Relaxed structures from a DFT study of N at the coincidence interface of Rh(111) with N-terminated TiN(111)

They can include metastable forms and reference structures, such as a clean host or a free molecule. Learned potentials proposed many of the starting structures, and made any amorphous part.

A periodic cell (N53Rh96Ti39), relaxed in r2SCAN with the first 42 atoms held:
188
Lattice="10.7495 0 0 -5.3747 9.3093 0 -5.3747 3.1031 21.6533" pbc="T T T"
Ti 5.374 3.112 17.783
Ti -2.484 3.81 17.783
Ti 0.38 4.551 17.793
Ti 3.301 5.223 17.793
Ti -4.519 5.936 17.786
Ti -1.626 6.723 17.834
Ti 1.259 7.416 17.793
Ti -6.606 8.067 17.834
Ti -0.823 9.596 17.786
Ti -8.7 10.267 17.783
Ti -5.842 10.967 17.786
Ti -2.952 11.709 17.834
Ti -3.728 8.833 17.927
N 0.761 2.892 18.72
N 3.7 3.566 18.724
N -1.254 5.034 18.724
N 1.647 5.73 18.673
N -6.202 6.382 18.72
N -0.368 7.916 18.72
N 2.494 8.59 18.724
N -3.282 7.118 18.843
N -5.437 9.304 18.843
N -2.466 10.077 18.843
N -4.146 4.289 18.853
N 0.416 10.743 18.853
N -7.455 11.467 18.853
Rh -2.357 3.338 20.601
Rh 0.396 3.372 20.629
Rh 3.08 3.438 20.626
Rh -5.03 3.458 20.601
Rh -1.055 5.634 20.626
Rh -6.436 5.826 20.629
Rh -3.788 5.757 20.551
Rh -2.447 7.959 20.623
Rh 0.23 7.992 20.629
Rh -7.835 8.117 20.626
Rh -5.126 8.16 20.623
Rh -1.035 10.319 20.551
Rh -9.172 10.393 20.601
Rh -6.362 10.422 20.551
Rh -3.612 10.38 20.623
Rh 1.647 5.73 20.652
Rh 2.973 1.827 1.128
Rh 5.686 1.847 1.148
Rh 0.286 1.861 1.128
Rh 8.363 1.861 1.149
Rh 4.316 4.141 1.148
Rh -1.066 4.211 1.148
Rh 1.607 4.163 1.127
Rh 7.011 4.172 1.149
Rh -2.4 6.53 1.128
Rh 0.305 6.546 1.127
Rh 3.02 6.481 1.127
Rh 5.675 6.488 1.128
Rh -3.731 8.834 1.148
Rh -1.028 8.842 1.129
Rh 1.684 8.838 1.148
Rh 4.36 8.832 1.128
Rh -1.051 1.078 3.305
Rh 1.641 1.08 3.306
Rh 4.335 1.081 3.305
Rh 7.02 1.071 3.336
Rh -2.384 3.41 3.336
Rh 0.304 3.409 3.315
Rh 2.978 3.406 3.329
Rh 5.668 3.405 3.336
Rh -3.729 5.725 3.304
Rh -1.039 5.739 3.328
Rh 1.643 5.732 3.323
Rh 4.324 5.732 3.314
Rh -5.077 8.055 3.306
Rh -2.384 8.059 3.306
Rh 0.302 8.052 3.314
Rh 2.99 8.05 3.328
Rh -1.051 2.624 5.507
Rh 1.636 2.618 5.518
Rh 4.331 2.624 5.516
Rh 7.016 2.627 5.528
Rh -2.395 4.953 5.515
Rh 0.293 4.954 5.51
Rh 2.988 4.952 5.511
Rh 5.678 4.952 5.506
Rh -3.733 7.256 5.473
Rh -1.051 7.293 5.518
Rh 1.644 7.287 5.51
Rh 4.341 7.283 5.518
Rh -5.099 9.623 5.473
Rh -2.367 9.623 5.473
Rh 0.298 9.617 5.506
Rh 2.986 9.616 5.516
Rh -3.734 8.836 7.493
Rh 0.297 1.84 7.709
Rh 8.351 1.815 7.706
Rh 2.984 1.872 7.721
Rh 5.638 1.877 7.708
Rh -1.028 4.161 7.69
Rh 1.643 4.181 7.691
Rh 4.333 4.21 7.69
Rh 7.05 4.196 7.707
Rh -2.375 6.497 7.72
Rh 0.294 6.506 7.691
Rh 2.983 6.512 7.691
Rh 5.684 6.517 7.709
Rh -1.059 8.842 7.708
Rh 1.613 8.827 7.692
Rh 4.311 8.828 7.72
N -3.736 8.845 9.342
Rh -2.353 3.313 9.873
Rh 0.321 3.402 9.872
Rh 3.063 3.482 9.888
Rh 5.729 3.487 9.873
Rh -1.02 5.625 9.886
Rh -3.671 5.656 9.934
Rh 1.642 5.733 9.859
Rh 4.322 5.763 9.874
Rh 0.273 8.037 9.876
Rh 2.877 8.093 9.887
Rh -6.526 10.374 9.93
Rh 1.532 10.399 9.879
Rh -1.021 10.476 9.931
Rh -5.222 8.016 10.107
Rh -2.279 7.96 10.101
Rh -3.716 10.54 10.116
N -2.018 2.158 11.677
N -4.175 4.341 11.678
N 0.392 10.693 11.682
N 0.823 2.845 11.769
N 3.673 3.545 11.803
N -1.255 5.07 11.804
N 1.648 5.73 11.84
N 4.557 6.455 11.774
N -3.307 7.171 11.781
N -0.431 7.889 11.776
N 2.529 8.576 11.806
N -5.375 9.302 11.786
N -2.493 10.028 11.78
Ti 7.025 2.628 12.597
Ti 4.13 1.87 12.746
Ti -0.833 3.382 12.685
Ti 2.042 4.042 12.722
Ti 4.923 4.755 12.684
Ti -2.934 5.511 12.746
Ti -0.01 6.233 12.724
Ti 2.911 6.915 12.724
Ti 0.856 9.056 12.689
Ti -6.998 9.808 12.746
Ti -4.96 7.64 12.814
Ti -2.077 8.361 12.812
Ti -4.141 10.496 12.816
N 5.378 3.107 14.026
N -2.489 3.811 14.025
N 2.057 10.273 14.028
N 2.473 2.386 14.089
N 0.407 4.532 14.08
N 3.306 5.253 14.08
N -4.551 5.966 14.075
N -1.661 6.687 14.089
N 1.233 7.403 14.082
N -6.617 8.117 14.09
N -3.726 8.833 14.112
N -0.831 9.553 14.076
N -5.796 10.98 14.076
Ti -4.145 4.281 15.237
Ti 0.425 10.747 15.238
Ti -7.461 11.473 15.237
Ti 0.799 2.86 15.273
Ti 3.72 3.556 15.262
Ti -1.27 5.023 15.262
Ti 1.647 5.729 15.255
Ti -6.191 6.428 15.273
Ti -3.305 7.173 15.317
Ti -0.413 7.902 15.273
Ti 2.494 8.611 15.263
Ti -5.375 9.297 15.317
Ti -2.5 10.029 15.317
N 2.059 4.058 16.438
N -0.007 6.21 16.438
N 2.891 6.923 16.438
N -3.727 2.627 16.464
N -0.847 3.34 16.457
N 4.964 4.765 16.458
N -2.904 5.48 16.474
N -4.962 7.642 16.511
N -2.079 8.359 16.511
N 0.824 9.084 16.458
N -7.044 9.796 16.473
N -4.142 10.497 16.511
N -1.235 11.223 16.474

A periodic cell (N53Rh96Ti39), relaxed in r2SCAN with the first 42 atoms held:
188
Lattice="10.7495 0 0 -5.3747 9.3093 0 -5.3747 3.1031 21.6533" pbc="T T T"
Ti 5.374 3.112 17.783
Ti -2.484 3.81 17.783
Ti 0.38 4.551 17.793
Ti 3.301 5.223 17.793
Ti -4.519 5.936 17.786
Ti -1.626 6.723 17.834
Ti 1.259 7.416 17.793
Ti -6.606 8.067 17.834
Ti -0.823 9.596 17.786
Ti -8.7 10.267 17.783
Ti -5.842 10.967 17.786
Ti -2.952 11.709 17.834
Ti -3.728 8.833 17.927
N 0.761 2.892 18.72
N 3.7 3.566 18.724
N -1.254 5.034 18.724
N 1.647 5.73 18.673
N -6.202 6.382 18.72
N -0.368 7.916 18.72
N 2.494 8.59 18.724
N -3.282 7.118 18.843
N -5.437 9.304 18.843
N -2.466 10.077 18.843
N -4.146 4.289 18.853
N 0.416 10.743 18.853
N -7.455 11.467 18.853
Rh -2.357 3.338 20.601
Rh 0.396 3.372 20.629
Rh 3.08 3.438 20.626
Rh -5.03 3.458 20.601
Rh -1.055 5.634 20.626
Rh -6.436 5.826 20.629
Rh -3.788 5.757 20.551
Rh -2.447 7.959 20.623
Rh 0.23 7.992 20.629
Rh -7.835 8.117 20.626
Rh -5.126 8.16 20.623
Rh -1.035 10.319 20.551
Rh -9.172 10.393 20.601
Rh -6.362 10.422 20.551
Rh -3.612 10.38 20.623
Rh 1.647 5.73 20.652
Rh 2.967 1.827 1.131
Rh 0.281 1.86 1.134
Rh 4.312 4.142 1.148
Rh -1.07 4.212 1.147
Rh 1.603 4.163 1.129
Rh -2.404 6.531 1.13
Rh 0.299 6.546 1.125
Rh 3.016 6.483 1.127
Rh 5.672 6.49 1.132
Rh -1.033 8.842 1.132
Rh 1.68 8.84 1.148
Rh 4.358 8.832 1.133
Rh 5.678 1.847 1.152
Rh 8.362 1.859 1.154
Rh 7.009 4.176 1.152
Rh -3.735 8.834 1.154
Rh -1.05 1.07 3.328
Rh 1.631 1.075 3.316
Rh 4.318 1.073 3.317
Rh 7.015 1.069 3.329
Rh -2.391 3.407 3.331
Rh 0.293 3.406 3.32
Rh 2.969 3.407 3.324
Rh 5.666 3.408 3.325
Rh -3.736 5.741 3.323
Rh -1.048 5.739 3.33
Rh 1.637 5.735 3.322
Rh 4.32 5.738 3.313
Rh -5.082 8.06 3.321
Rh -2.396 8.062 3.32
Rh 0.295 8.053 3.316
Rh 2.983 8.053 3.33
Rh -1.057 2.623 5.511
Rh 1.625 2.632 5.515
Rh 4.322 2.628 5.478
Rh 7.014 2.639 5.513
Rh -2.396 4.957 5.515
Rh 0.279 4.956 5.506
Rh 2.972 4.956 5.506
Rh 5.682 4.959 5.5
Rh -3.742 7.289 5.519
Rh -1.059 7.284 5.512
Rh 1.629 7.288 5.507
Rh 4.324 7.283 5.52
Rh -5.089 9.612 5.525
Rh -2.399 9.61 5.521
Rh 0.282 9.608 5.501
Rh 2.976 9.615 5.527
Rh 0.288 1.832 7.719
Rh 2.924 1.84 7.682
Rh 5.721 1.818 7.655
Rh 8.356 1.815 7.725
Rh -3.682 4.217 7.724
Rh -1.038 4.152 7.7
Rh 1.602 4.209 7.695
Rh 4.333 4.293 7.651
Rh -2.386 6.505 7.705
Rh 0.281 6.503 7.698
Rh 2.956 6.527 7.7
Rh 5.676 6.548 7.715
Rh -3.752 8.831 7.694
Rh -1.087 8.797 7.713
Rh 1.597 8.816 7.707
Rh 4.3 8.832 7.718
N 4.388 2.664 8.819
Rh -2.363 3.311 9.883
Rh 0.338 3.354 9.898
Rh -1.05 5.639 9.887
Rh -3.693 5.739 9.909
Rh 1.62 5.745 9.871
Rh 4.324 5.886 9.904
Rh -2.466 7.99 9.919
Rh 0.179 8.022 9.901
Rh -5.131 8.136 9.919
Rh 2.869 8.095 9.893
Rh -3.767 10.365 9.916
Rh 1.51 10.369 9.938
Rh 2.981 3.515 9.971
Rh 5.747 3.545 10.01
Rh -6.508 10.364 9.965
Rh -1.147 10.366 10.053
N -2.014 2.157 11.683
N -4.156 4.338 11.742
N -3.299 7.174 11.681
N -5.366 9.302 11.675
N -2.494 10.026 11.69
N 0.406 10.691 11.711
N 0.807 2.871 11.794
N -1.25 5.081 11.802
N 4.554 6.423 11.812
N -0.389 7.899 11.813
N 2.543 8.568 11.809
N 3.675 3.556 11.854
N 1.653 5.728 11.852
Ti 7.032 2.625 12.61
Ti -0.841 3.393 12.685
Ti 4.929 4.751 12.724
Ti -2.927 5.532 12.736
Ti 0 6.237 12.73
Ti 2.916 6.91 12.735
Ti -4.965 7.652 12.742
Ti -2.071 8.354 12.737
Ti 0.888 9.061 12.709
Ti -6.977 9.802 12.745
Ti -4.124 10.5 12.748
Ti 4.126 1.874 12.773
Ti 2.034 4.045 12.754
N 5.382 3.097 14.044
N -2.485 3.816 14.035
N 2.071 10.275 14.033
N 2.473 2.375 14.08
N 0.404 4.536 14.092
N 3.309 5.252 14.1
N -4.543 5.979 14.066
N -1.661 6.694 14.076
N 1.243 7.404 14.093
N -6.602 8.122 14.075
N -3.721 8.833 14.068
N -0.837 9.548 14.07
N -5.784 10.973 14.06
Ti -4.14 4.28 15.243
Ti 0.429 10.746 15.246
Ti -7.453 11.469 15.237
Ti 0.803 2.847 15.267
Ti 3.721 3.555 15.274
Ti -1.266 5.023 15.264
Ti 1.652 5.733 15.267
Ti -6.179 6.441 15.27
Ti -3.305 7.179 15.292
Ti -0.421 7.907 15.268
Ti 2.501 8.611 15.266
Ti -5.364 9.299 15.294
Ti -2.499 10.022 15.296
N 2.06 4.055 16.44
N -0.008 6.212 16.438
N 2.896 6.925 16.44
N -3.723 2.627 16.466
N -0.844 3.34 16.456
N 4.967 4.768 16.459
N -2.903 5.484 16.469
N -4.957 7.645 16.503
N -2.079 8.36 16.503
N 0.827 9.083 16.458
N -7.036 9.797 16.469
N -4.14 10.494 16.504
N -1.235 11.219 16.473

A periodic cell (N53Rh95Ti39), relaxed in r2SCAN with the first 42 atoms held:
187
Lattice="10.7495 0 0 -5.3747 9.3093 0 -5.3747 3.1031 21.6533" pbc="T T T"
Ti 5.374 3.112 17.783
Ti -2.484 3.81 17.783
Ti 0.38 4.551 17.793
Ti 3.301 5.223 17.793
Ti -4.519 5.936 17.786
Ti -1.626 6.723 17.834
Ti 1.259 7.416 17.793
Ti -6.606 8.067 17.834
Ti -0.823 9.596 17.786
Ti -8.7 10.267 17.783
Ti -5.842 10.967 17.786
Ti -2.952 11.709 17.834
Ti -3.728 8.833 17.927
N 0.761 2.892 18.72
N 3.7 3.566 18.724
N -1.254 5.034 18.724
N 1.647 5.73 18.673
N -6.202 6.382 18.72
N -0.368 7.916 18.72
N 2.494 8.59 18.724
N -3.282 7.118 18.843
N -5.437 9.304 18.843
N -2.466 10.077 18.843
N -4.146 4.289 18.853
N 0.416 10.743 18.853
N -7.455 11.467 18.853
Rh -2.357 3.338 20.601
Rh 0.396 3.372 20.629
Rh 3.08 3.438 20.626
Rh -5.03 3.458 20.601
Rh -1.055 5.634 20.626
Rh -6.436 5.826 20.629
Rh -3.788 5.757 20.551
Rh -2.447 7.959 20.623
Rh 0.23 7.992 20.629
Rh -7.835 8.117 20.626
Rh -5.126 8.16 20.623
Rh -1.035 10.319 20.551
Rh -9.172 10.393 20.601
Rh -6.362 10.422 20.551
Rh -3.612 10.38 20.623
Rh 1.647 5.73 20.652
Rh 2.976 1.832 1.135
Rh 0.297 1.861 1.139
Rh 4.321 4.15 1.15
Rh 1.614 4.168 1.13
Rh -2.393 6.542 1.135
Rh 3.027 6.489 1.128
Rh 5.682 6.496 1.135
Rh 0.312 6.554 1.127
Rh 1.691 8.846 1.147
Rh 4.369 8.836 1.136
Rh -1.024 8.851 1.137
Rh 5.686 1.853 1.153
Rh 8.374 1.861 1.153
Rh -1.058 4.215 1.151
Rh 7.018 4.182 1.154
Rh -3.724 8.84 1.161
Rh -1.028 1.074 3.334
Rh 1.657 1.083 3.338
Rh 4.335 1.091 3.326
Rh 7.035 1.083 3.328
Rh -2.352 3.425 3.316
Rh 0.32 3.406 3.327
Rh 2.986 3.418 3.333
Rh 5.684 3.427 3.328
Rh -1.024 5.744 3.325
Rh 1.653 5.74 3.324
Rh 4.336 5.748 3.321
Rh -3.713 5.751 3.329
Rh -5.062 8.066 3.329
Rh -2.373 8.073 3.333
Rh 0.309 8.064 3.319
Rh 2.999 8.061 3.331
Rh -1.024 2.63 5.518
Rh 1.671 2.628 5.549
Rh 4.348 2.662 5.49
Rh 7.069 2.663 5.466
Rh -2.366 4.974 5.521
Rh 0.311 4.952 5.512
Rh 2.998 4.972 5.52
Rh 5.695 4.979 5.518
Rh -3.709 7.308 5.537
Rh -1.028 7.298 5.525
Rh 1.646 7.295 5.509
Rh 4.346 7.303 5.526
Rh -5.052 9.623 5.545
Rh -2.36 9.627 5.542
Rh 0.321 9.636 5.487
Rh 2.998 9.626 5.534
Rh 5.722 2.001 7.609
Rh 0.353 1.834 7.744
Rh 8.361 1.842 7.708
Rh -1.004 4.145 7.707
Rh -3.675 4.239 7.714
Rh 1.668 4.181 7.71
Rh 4.346 4.287 7.718
Rh -2.346 6.524 7.711
Rh 0.307 6.491 7.691
Rh 2.98 6.548 7.706
Rh -5.051 6.576 7.717
Rh 1.632 8.838 7.7
Rh -3.72 8.855 7.733
Rh 4.324 8.863 7.734
Rh 3.056 1.89 7.824
Rh -1.037 8.842 7.793
N -0.709 10.399 8.904
Rh -2.422 3.293 9.875
Rh 0.384 3.326 9.888
Rh 3.073 3.525 9.9
Rh 5.729 3.639 9.949
Rh -1.042 5.593 9.886
Rh 1.646 5.733 9.873
Rh -3.683 5.783 9.886
Rh 4.343 5.904 9.892
Rh 0.214 7.904 9.911
Rh -5.107 8.2 9.933
Rh 2.859 8.166 9.889
Rh -6.533 10.393 9.945
Rh 1.054 10.373 9.899
Rh -2.42 8 9.955
Rh -3.583 10.384 9.979
N -2.052 2.131 11.657
N -4.181 4.305 11.734
N -3.316 7.161 11.676
N -5.382 9.283 11.693
N -2.53 10.004 11.708
N 0.794 2.86 11.793
N 3.669 3.522 11.797
N -1.266 5.065 11.798
N 4.537 6.41 11.812
N -0.423 7.89 11.801
N 2.513 8.572 11.808
N 0.385 10.705 11.778
N 1.638 5.717 11.853
Ti 7.023 2.614 12.633
Ti 4.096 1.833 12.704
Ti -0.859 3.373 12.671
Ti 2.03 4.032 12.732
Ti 4.911 4.72 12.702
Ti -2.95 5.513 12.731
Ti -0.021 6.225 12.728
Ti 2.898 6.908 12.726
Ti -4.981 7.634 12.74
Ti -2.093 8.352 12.743
Ti 0.846 9.058 12.694
Ti -7.001 9.791 12.729
Ti -4.149 10.487 12.741
N 5.364 3.091 14.045
N -2.498 3.806 14.028
N 2.061 10.263 14.047
N 2.452 2.367 14.076
N 0.395 4.527 14.081
N 3.297 5.238 14.088
N -4.555 5.967 14.064
N -1.676 6.687 14.072
N 1.228 7.398 14.089
N -6.617 8.111 14.071
N -3.74 8.822 14.075
N -0.855 9.544 14.067
N -5.806 10.968 14.061
Ti -4.149 4.279 15.241
Ti 0.413 10.741 15.242
Ti -7.463 11.466 15.241
Ti 0.789 2.843 15.263
Ti 3.712 3.543 15.261
Ti -1.279 5.014 15.258
Ti 1.641 5.72 15.261
Ti -6.191 6.427 15.263
Ti -3.314 7.167 15.298
Ti -0.428 7.891 15.265
Ti 2.491 8.606 15.266
Ti -5.378 9.29 15.293
Ti -2.513 10.017 15.296
N 2.052 4.05 16.436
N -0.014 6.207 16.436
N 2.888 6.918 16.436
N -3.732 2.623 16.465
N -0.85 3.335 16.456
N 4.958 4.761 16.456
N -2.909 5.479 16.47
N -4.965 7.64 16.5
N -2.087 8.355 16.5
N 0.818 9.079 16.455
N -7.044 9.792 16.468
N -4.146 10.49 16.501
N -1.243 11.215 16.47

A periodic cell (N53Rh95Ti39), relaxed in r2SCAN with the first 42 atoms held:
187
Lattice="10.7495 0 0 -5.3747 9.3093 0 -5.3747 3.1031 21.6533" pbc="T T T"
Ti 5.374 3.112 17.783
Ti -2.484 3.81 17.783
Ti 0.38 4.551 17.793
Ti 3.301 5.223 17.793
Ti -4.519 5.936 17.786
Ti -1.626 6.723 17.834
Ti 1.259 7.416 17.793
Ti -6.606 8.067 17.834
Ti -0.823 9.596 17.786
Ti -8.7 10.267 17.783
Ti -5.842 10.967 17.786
Ti -2.952 11.709 17.834
Ti -3.728 8.833 17.927
N 0.761 2.892 18.72
N 3.7 3.566 18.724
N -1.254 5.034 18.724
N 1.647 5.73 18.673
N -6.202 6.382 18.72
N -0.368 7.916 18.72
N 2.494 8.59 18.724
N -3.282 7.118 18.843
N -5.437 9.304 18.843
N -2.466 10.077 18.843
N -4.146 4.289 18.853
N 0.416 10.743 18.853
N -7.455 11.467 18.853
Rh -2.357 3.338 20.601
Rh 0.396 3.372 20.629
Rh 3.08 3.438 20.626
Rh -5.03 3.458 20.601
Rh -1.055 5.634 20.626
Rh -6.436 5.826 20.629
Rh -3.788 5.757 20.551
Rh -2.447 7.959 20.623
Rh 0.23 7.992 20.629
Rh -7.835 8.117 20.626
Rh -5.126 8.16 20.623
Rh -1.035 10.319 20.551
Rh -9.172 10.393 20.601
Rh -6.362 10.422 20.551
Rh -3.612 10.38 20.623
Rh 1.647 5.73 20.652
Rh 2.982 1.829 1.133
Rh 0.3 1.853 1.142
Rh 1.616 4.162 1.129
Rh -2.393 6.533 1.132
Rh 0.314 6.547 1.124
Rh 3.03 6.482 1.132
Rh 5.684 6.488 1.138
Rh -1.019 8.845 1.139
Rh 4.371 8.828 1.138
Rh 5.691 1.848 1.155
Rh 8.37 1.854 1.169
Rh 4.325 4.141 1.153
Rh -1.059 4.211 1.159
Rh 7.02 4.176 1.159
Rh -3.721 8.833 1.156
Rh 1.693 8.838 1.151
Rh -1.024 1.067 3.336
Rh 1.657 1.076 3.323
Rh 4.342 1.082 3.331
Rh 7.029 1.07 3.343
Rh -2.372 3.406 3.344
Rh 0.318 3.401 3.32
Rh 2.993 3.406 3.337
Rh 5.682 3.408 3.344
Rh -3.712 5.738 3.335
Rh -1.027 5.733 3.325
Rh 1.656 5.73 3.324
Rh 4.342 5.737 3.328
Rh -5.053 8.059 3.331
Rh -2.365 8.065 3.318
Rh 0.315 8.055 3.322
Rh 3.006 8.052 3.341
Rh -1.029 2.608 5.522
Rh 1.653 2.619 5.523
Rh 4.355 2.618 5.538
Rh 7.034 2.623 5.535
Rh 0.306 4.941 5.503
Rh -2.371 4.952 5.537
Rh 3.012 4.957 5.514
Rh 5.709 4.96 5.525
Rh -3.686 7.296 5.528
Rh -1.01 7.291 5.502
Rh 1.66 7.297 5.513
Rh 4.368 7.289 5.535
Rh -2.342 9.617 5.518
Rh 0.3 9.606 5.542
Rh 3.006 9.615 5.534
Rh -5.031 9.602 5.555
Rh 0.349 1.814 7.728
Rh 5.632 1.849 7.713
Rh 8.364 1.807 7.72
Rh 3.021 1.915 7.73
Rh -1.006 4.136 7.699
Rh -3.679 4.198 7.725
Rh 1.671 4.188 7.7
Rh 4.37 4.235 7.701
Rh -5.024 6.543 7.738
Rh -2.289 6.497 7.719
Rh 0.356 6.454 7.661
Rh 3.014 6.528 7.705
Rh 1.599 8.834 7.678
Rh 4.361 8.831 7.723
Rh -3.545 8.866 7.719
N -1.686 8.214 8.409
Rh 0.01 8.09 9.675
Rh -2.342 3.292 9.89
Rh 0.373 3.359 9.887
Rh 3.056 3.512 9.896
Rh 5.713 3.477 9.856
Rh -1.018 5.605 9.903
Rh 1.64 5.757 9.854
Rh 4.345 5.85 9.893
Rh -5.145 8.148 9.943
Rh 2.848 8.099 9.87
Rh -6.489 10.357 9.933
Rh -3.667 10.421 9.921
Rh 1.507 10.384 9.852
Rh -3.707 5.625 10.025
Rh -1.056 10.537 9.991
Rh -2.568 7.978 10.063
N -2.037 2.16 11.674
N -4.188 4.347 11.677
N -0.409 7.902 11.73
N -5.389 9.302 11.69
N -2.517 10.038 11.685
N 0.376 10.696 11.67
N 0.783 2.874 11.795
N 3.646 3.561 11.808
N -1.28 5.08 11.81
N 1.629 5.74 11.834
N 4.526 6.428 11.807
N -3.348 7.142 11.782
N 2.51 8.576 11.786
Ti 7.008 2.628 12.589
Ti 4.099 1.873 12.729
Ti -0.861 3.395 12.689
Ti 2.015 4.056 12.727
Ti 4.903 4.743 12.7
Ti -0.029 6.256 12.703
Ti 2.887 6.918 12.722
Ti -2.091 8.351 12.742
Ti 0.844 9.06 12.666
Ti -7.015 9.812 12.726
Ti -4.148 10.509 12.744
Ti -2.949 5.516 12.781
Ti -5 7.653 12.752
N 5.365 3.103 14.022
N -2.504 3.813 14.031
N -0.852 9.551 14.048
N 2.048 10.275 14.016
N 2.46 2.38 14.069
N 0.39 4.538 14.084
N 3.288 5.252 14.087
N -4.567 5.974 14.079
N -1.673 6.699 14.076
N 1.22 7.409 14.074
N -6.626 8.123 14.074
N -3.736 8.837 14.073
N -5.802 10.975 14.056
Ti -4.156 4.275 15.245
Ti 0.416 10.748 15.228
Ti -7.469 11.471 15.232
Ti 0.791 2.85 15.263
Ti 3.708 3.553 15.259
Ti -1.275 5.025 15.264
Ti 1.638 5.731 15.256
Ti -6.197 6.434 15.271
Ti -3.319 7.181 15.3
Ti -0.43 7.907 15.257
Ti 2.483 8.618 15.256
Ti -5.38 9.301 15.293
Ti -2.51 10.026 15.292
N 2.051 4.056 16.434
N -0.016 6.213 16.434
N 2.883 6.926 16.434
N -3.734 2.626 16.463
N -0.851 3.34 16.454
N 4.955 4.766 16.455
N -2.911 5.483 16.47
N -4.967 7.646 16.503
N -2.086 8.361 16.5
N 0.818 9.085 16.452
N -7.047 9.796 16.466
N -4.147 10.496 16.499
N -1.244 11.22 16.466
